Relaxed crystal structures

YAgS2 (P3121), no spin, relaxed in r2SCAN:
{"group": "P3_121", "cell": {"a": 4.001, "c": 19.164}, "sites": [["Ag", "3a", 0.1814, 0, "1/3"], ["Y", "3b", 0.1705, 0, "5/6"], ["S", "6c", 0.1671, 0.498, 0.4224]]}

AgScS2 (Fd-3m), relaxed in HSE06:
{"group": "Fd-3m", "origin": 2, "cell": {"a": 10.76}, "sites": [["Ag", "16c", 0, 0, 0], ["Sc", "16d", 0.5, 0.5, 0.5], ["S", "32e", 0.2587, 0.2587, 0.2587]]}

Ag4Hf3S8 (P4332), relaxed in r2SCAN:
{"group": "P4_332", "cell": {"a": 10.852}, "sites": [["Ag", "4b", 0.625, 0.625, 0.625], ["Ag", "12d", 0.125, 0.6806, 0.5694], ["Hf", "12d", 0.125, 0.388, 0.862], ["S", "8c", 0.3747, 0.3747, 0.3747], ["S", "24e", 0.0923, 0.1433, 0.3895]]}

YAgS2 (P21/c), relaxed in r2SCAN:
{"group": "P2_1/c", "cell": {"a": 7.263, "b": 7.63, "c": 7.353, "beta": 116.85}, "sites": [["Ag", "4e", 0.2035, 0.1337, 0.0791], ["Y", "4e", 0.2517, 0.6274, 0.9952], ["S", "4e", 0.0057, 0.6503, 0.1905], ["S", "4e", 0.4558, 0.6048, 0.757]]}

AgScS2 (P3121), no spin, relaxed in r2SCAN:
{"group": "P3_121", "cell": {"a": 3.765, "c": 19.369}, "sites": [["Ag", "3a", 0.1317, 0, "1/3"], ["Sc", "3b", 0.1439, 0, "5/6"], ["S", "6c", 0.1946, 0.525, 0.4267]]}
